Relaxed structures: β-Al0.75In0.25GaO3/β-Al0.5In0.5GaO3 on β-Al0.5In0.5GaO3(010)

Each layer is strained to the substrate's lattice, and an alloy is one ordered cell. In a superlattice, the layers' middles were held while the interfaces relaxed.

Bulk beta-Al0.75In0.25GaO3, strained in its (010) plane (Al0.75In0.25GaO3), relaxed in r2SCAN:
{"group": "Pm", "cell": {"a": 5.867, "b": 2.994, "c": 12.506, "beta": 102.9}, "sites": [["Al", "1a", 0.3303, 0, 0.6657], ["Al", "1b", 0.2976, 0.5, 0.1476], ["Al", "1b", 0.6784, 0.5, 0.841], ["Ga", "1a", 0.1962, 0, 0.9053], ["Ga", "1a", 0.7836, 0, 0.0816], ["Ga", "1b", 0.2165, 0.5, 0.4204], ["Ga", "1b", 0.8149, 0.5, 0.6069], ["In", "1a", 0.679, 0, 0.3422], ["O", "1a", 0.1004, 0, 0.1482], ["O", "1a", 0.2774, 0, 0.5088], ["O", "1a", 0.4369, 0, 0.8253], ["O", "1a", 0.541, 0, 0.1599], ["O", "1a", 0.7607, 0, 0.5197], ["O", "1a", 0.8798, 0, 0.8364], ["O", "1b", 0.1322, 0.5, 0.6684], ["O", "1b", 0.2484, 0.5, 0.9929], ["O", "1b", 0.405, 0.5, 0.3169], ["O", "1b", 0.5691, 0.5, 0.6824], ["O", "1b", 0.7319, 0.5, 0.9936], ["O", "1b", 0.9208, 0.5, 0.3369]]}

A superlattice of the two layers (18 Al, 28 Ga, 10 In and 84 O atoms), relaxed in r2SCAN:
140
Lattice="5.867 0 0 -2.7913 12.1905 0 0 0 21.3239" pbc="T T T"
Ga 4.386 1.009 0.035
O 0.19 1.823 0.042
O 2.738 1.947 0.023
In 3.03 4.136 0.032
O 2.982 6.289 0.004
O 0.263 10.09 0.012
O 2.829 10.276 0.034
Ga -1.359 11.074 0.043
O 0.201 6.175 0.066
O -1.179 8.168 1.346
O 1.499 8.377 1.429
Ga 0.08 5.033 1.533
Ga 3.06 7.346 1.5
Al 1.34 1.809 1.565
O 1.501 3.817 1.554
O 4.417 4.069 1.572
Al 1.691 10.328 1.561
O -1.298 12.139 1.552
O 1.55 12.175 1.564
In 0.06 8.088 3.047
Ga 4.39 1.03 3.094
O 0.203 1.823 3.101
O 2.738 1.943 3.08
In 2.997 4.14 3.092
O 0.193 5.953 3.132
O 2.984 6.328 3.06
O 0.33 10.245 3.093
O 2.868 10.305 3.092
Ga -1.337 11.147 3.104
O 4.37 0.033 4.648
Al 1.339 1.801 4.648
O 1.503 3.769 4.648
O 4.369 3.998 4.648
Ga 0.049 4.917 4.648
Ga 3.026 7.274 4.648
O -1.294 8.192 4.648
O 1.573 8.422 4.648
Al 1.737 10.389 4.648
O -1.294 12.158 4.648
Ga 4.399 1.035 6.198
O 0.205 1.839 6.198
O 2.737 1.928 6.198
In 2.992 4.097 6.198
O 0.15 5.925 6.198
O 2.926 6.266 6.198
In 0.084 8.093 6.198
O 0.339 10.263 6.198
O 2.871 10.351 6.198
Ga -1.323 11.155 6.198
O 4.366 0.017 7.742
Al 1.338 1.805 7.746
O 1.506 3.768 7.746
O 4.367 3.997 7.745
Ga 0.049 4.913 7.737
Ga 3.025 7.295 7.743
Al 1.724 10.367 7.735
O -1.296 12.155 7.747
O -1.29 8.214 7.763
O 1.555 8.418 7.758
Ga 4.385 1.026 9.284
O 0.196 1.826 9.281
O 2.733 1.941 9.301
In 2.995 4.142 9.293
O 0.192 5.95 9.251
O 2.984 6.329 9.318
In 0.056 8.08 9.349
O 0.326 10.239 9.297
O 2.863 10.289 9.291
Ga -1.343 11.132 9.279
Al 1.338 1.805 10.808
O 1.498 3.814 10.822
O 4.418 4.057 10.805
Ga 0.077 5.025 10.843
Al 1.683 10.325 10.813
O -1.304 12.135 10.822
O 1.549 12.171 10.81
Ga 3.055 7.345 10.873
O -1.19 8.174 11.035
O 1.493 8.37 10.954
Ga 4.385 1.01 12.331
O 0.188 1.822 12.327
O 2.734 1.942 12.345
In 3.027 4.131 12.338
O 0.196 6.175 12.301
O 2.828 10.266 12.335
Ga -1.363 11.067 12.325
O 2.978 6.281 12.362
Al 0.083 8.137 12.402
O 0.262 10.089 12.355
Al 1.336 1.799 13.837
O 1.491 3.861 13.838
O 4.465 4.108 13.836
Ga 0.1 5.126 13.832
Ga 3.086 7.382 13.836
O 1.437 8.319 13.84
Al 1.637 10.277 13.828
O -1.314 12.112 13.842
O 1.522 12.13 13.833
O -1.091 8.132 13.868
Ga 4.37 0.994 15.337
O 0.176 1.807 15.337
O 2.728 1.949 15.337
In 3.028 4.172 15.337
O 0.207 6.203 15.337
O 3.012 6.335 15.337
Al 0.08 8.115 15.337
O 0.26 10.061 15.337
O 2.827 10.196 15.337
Ga -1.376 11.036 15.337
Al 1.334 1.8 16.834
O 1.492 3.863 16.834
O 4.462 4.107 16.834
Ga 0.097 5.124 16.834
Ga 3.087 7.398 16.834
O -1.09 8.148 16.834
O 1.434 8.318 16.834
Al 1.633 10.252 16.834
O -1.314 12.104 16.834
O 1.521 12.112 16.834
Ga 4.373 0.996 18.337
O 0.18 1.808 18.341
O 2.732 1.954 18.336
In 3.033 4.168 18.342
O 0.213 6.198 18.342
O 3.01 6.334 18.332
Al 0.08 8.117 18.322
O 0.258 10.063 18.34
O 2.825 10.21 18.346
Ga -1.375 11.05 18.346
Al 1.335 1.805 19.849
O 1.495 3.861 19.848
Ga 3.089 7.377 19.841
O -1.085 8.125 19.811
O 1.444 8.324 19.845
O -1.31 12.119 19.846
O 1.523 12.137 19.849
O 4.463 4.118 19.851
Ga 0.104 5.131 19.853
Al 1.64 10.279 19.855
Al 0.085 8.137 21.286
